Relaxed structures from a DFT study of the gas-phase ligand exchange RhF6 + Al(CH3)3 → Rh(CH3)F5 + Al(CH3)2F

They can include metastable forms and fragments. Learned potentials proposed many of the starting structures.

A free molecule (1 C, 5 F, 3 H and 1 Rh atoms, quartet), relaxed in ωB97X-D3(BJ):
10
pbc="F F F"
Rh 0.555 -0.056 0.547
C -0.923 0.216 -0.948
H -1.852 -0.038 -0.432
H -0.75 1.283 -1.141
H -0.613 -0.474 -1.737
F -0.164 -1.771 0.414
F 1.169 1.675 0.572
F 1.683 -0.385 -0.845
F 1.65 -0.889 1.858
F -0.754 0.44 1.713

The products' complex (1 Al, 3 C, 6 F, 9 H and 1 Rh atoms, quartet), relaxed in ωB97X-D3(BJ):
20
pbc="F F F"
Rh -0.872 -0.596 -1.603
F -0.238 -1.142 0.501
F -1.159 1.097 1.999
F -0.446 1.069 -0.628
F 0.867 -0.666 -2.09
F -1.244 -2.184 -2.461
F -2.572 -0.431 -1.028
Al 0.096 0.474 1.099
C 0.557 -0.941 3.328
H -0.426 -1.409 3.247
H 1.439 -1.484 2.98
H 0.682 -0.082 3.99
C -1.353 0.329 -3.339
H -1.269 1.397 -3.103
H -0.612 -0.036 -4.058
H -2.371 -0.009 -3.558
C 1.944 1.06 1.181
H 2.065 2.005 0.625
H 2.304 1.231 2.207
H 2.608 0.316 0.711

An intermediate (1 Al, 3 C, 6 F, 9 H and 1 Rh atoms, quartet), relaxed in ωB97X-D3(BJ):
20
pbc="F F F"
Rh -1.76 0.993 1.607
F -0.849 2.542 1.445
F -3.335 1.784 1.149
F -2.504 -0.65 1.632
F -2.156 1.303 3.353
F -1.148 0.568 -0.234
F -0.029 0.114 1.91
Al 0.505 -0.256 0.102
C 1.975 0.995 -0.128
H 2.665 0.714 -0.939
H 1.6 2.01 -0.343
H 2.563 1.059 0.803
C 0.293 -0.299 -2.566
H -0.623 -0.894 -2.58
H 1.247 -0.792 -2.766
H 0.225 0.786 -2.676
C 0.36 -2.193 0.052
H 0.711 -2.62 1.008
H -0.689 -2.509 -0.075
H 0.95 -2.656 -0.754

An intermediate (1 Al, 3 C, 6 F, 9 H and 1 Rh atoms, quartet), relaxed in ωB97X-D3(BJ):
20
pbc="F F F"
Rh 2.116 -0.946 -0.036
F 3.014 -1.006 -1.613
F 0.962 -0.835 1.577
F 2.342 0.838 0.12
F 0.326 -0.544 -0.795
F 1.661 -2.687 -0.126
F 3.675 -1.306 0.824
Al -0.68 -0.425 0.774
C -0.231 2.246 -2.272
H -0.374 1.375 -2.916
H -0.942 3.074 -2.304
H 0.646 2.304 -1.625
C -1.809 -1.993 0.86
H -2.668 -1.906 0.174
H -2.219 -2.14 1.873
H -1.259 -2.909 0.588
C -1.075 1.426 1.164
H -0.178 2.061 1.089
H -1.825 1.832 0.463
H -1.483 1.541 2.182
